Relaxed point defects in TaCu2LiTe4 (P-42m)

Each is one defect in a periodic cell, named by the atoms that it adds and removes. Nearby atoms may have rearranged, and its site needn't be the most stable one. Unless it was free, the lattice is the bulk crystal's, which may come from another functional.

One Te vacancy (Cu16Li8Ta8Te31), relaxed in r2SCAN+rVV10:
63
Lattice="0 0 -12.9666 -11.7626 0 -6.4833 11.7626 11.7626 12.9666" pbc="T T T"
Te -7.391 1.521 -14.508
Ta -5.89 -0.001 -12.952
Cu -2.932 0.026 -12.926
Cu -5.904 2.933 -12.926
Te -4.381 1.509 -11.389
Li 0.459 0.459 -9.993
Li -6.009 0.053 -9.707
Li -0.055 5.856 -9.729
Te -1.528 1.498 -8.136
Te -7.484 1.624 -7.972
Te -4.353 4.38 -7.982
Te 1.521 4.371 -8.024
Te -1.515 7.421 -7.982
Cu -2.994 0.008 -6.568
Ta -5.978 0.067 -6.476
Cu -0.04 2.917 -6.549
Ta -0.001 5.872 -6.469
Cu -9.297 0.534 -6.403
Cu -5.881 2.975 -6.445
Cu -2.932 5.897 -6.447
Cu 2.933 5.859 -6.443
Ta 5.877 5.877 -6.432
Cu 0.026 8.83 -6.443
Te 1.485 1.485 -5.021
Te -1.52 4.324 -4.956
Te -4.367 1.502 -4.949
Te 4.353 4.353 -4.897
Te 1.509 7.381 -4.906
Li 0.053 5.754 -3.224
Li 5.888 5.888 -3.202
Li 5.856 11.708 -3.246
Te 1.498 10.235 -1.652
Te -1.549 1.521 -1.628
Te -4.368 4.347 -1.477
Te 1.624 4.278 -1.489
Te -1.513 7.251 -1.52
Te 4.38 7.409 -1.498
Te 7.421 10.248 -1.499
Cu 0.008 8.769 -0.084
Cu 2.917 11.723 -0.065
Ta 0.067 5.784 0.007
Cu 2.975 5.882 0.038
Cu 5.897 8.831 0.036
Cu 0.534 2.465 0.08
Cu -2.878 5.748 0.11
Ta 5.899 5.899 0.053
Te -1.286 4.086 1.497
Te 1.502 7.396 1.535
Te 4.324 10.243 1.527
Te 4.383 4.383 1.608
Te 7.429 7.429 1.58
Te 10.398 10.398 1.638
Li 5.916 5.916 3.296
Te 1.521 10.213 4.855
Te 4.347 7.395 5.006
Te 7.251 10.249 4.963
Ta 11.741 11.741 6.376
Cu 5.748 8.885 6.593
Te 10.209 10.209 7.886
Te 7.407 7.407 8.045
Te 4.086 10.476 7.98
Li 11.712 11.712 9.609
Ta 11.713 11.713 12.757
